Relaxed point defects in Mg3RhIn (Cmcm)

Each is one defect in a periodic cell, named by the atoms that it adds and removes. Nearby atoms may have rearranged, and its site needn't be the most stable one. Unless it was free, the lattice is the bulk crystal's, which may come from another functional.

One Mg vacancy (In12Mg35Rh12), relaxed in r2SCAN:
59
Lattice="0 9.87 0 6.6611 -4.935 8.8912 0 -19.7399 -17.7823" pbc="T T T"
Mg 0 -12.834 -16.937
Rh 0 -8.501 -15.578
Mg 0 -15.621 -15.498
Mg 0 -12.79 -14.104
Mg 2.043 -17.673 -13.947
In 2.199 -14.796 -13.301
In 0 -9.829 -13.265
Mg 2.24 -11.865 -12.531
Rh 4.456 -21.145 -11.102
Rh 2.36 -16.227 -11.101
Mg 4.448 -14.016 -11.101
Rh 0 -11.333 -11.101
Mg 2.453 -9.14 -11.101
Mg 0 -7.319 -11.106
Mg 0 -4.217 -11.101
Mg 2.24 -11.865 -9.671
Mg 4.468 -16.815 -9.643
In 0 -9.828 -8.938
In 2.2 -4.926 -8.901
In 4.444 -9.873 -8.841
Mg 2.043 -7.803 -8.256
Mg 0 -2.919 -8.098
Mg 4.447 -12.791 -7.994
Mg 2.208 -10.621 -6.678
Mg 0 -5.75 -6.706
Rh 2.233 -3.489 -6.668
Mg 4.454 -15.558 -6.634
Rh 4.427 -8.425 -6.643
Rh 0 1.37 -6.625
Mg 2.214 -7.856 -5.318
Mg 0 -2.965 -5.265
Mg 4.618 -12.738 -5.056
In 2.218 -4.938 -4.471
In 4.462 -9.861 -4.41
In 0 -0.017 -4.413
Mg 2.194 -2.01 -3.669
Mg 0 2.931 -3.652
Mg 4.421 -6.93 -3.64
Rh 4.301 -11.292 -2.21
Rh 2.205 -6.34 -2.211
Mg 4.208 -4.205 -2.21
Rh 0 -1.452 -2.212
Mg 2.213 0.789 -2.21
Mg 0 5.697 -2.21
Mg 4.421 -6.93 -0.78
Mg 2.193 -2.01 -0.752
Mg 0 2.929 -0.77
In 4.461 -9.861 -0.01
In 2.217 4.932 0.05
In 0 9.853 -0.009
Mg 4.618 -2.868 0.635
Mg 2.214 2.014 0.897
Mg 4.453 -5.687 2.213
Rh 4.428 1.446 2.223
Rh 2.234 6.38 2.248
Mg 2.207 -0.753 2.257
Mg 4.447 -2.921 3.573
In 4.444 -0.003 4.42
Mg 4.467 2.925 5.222
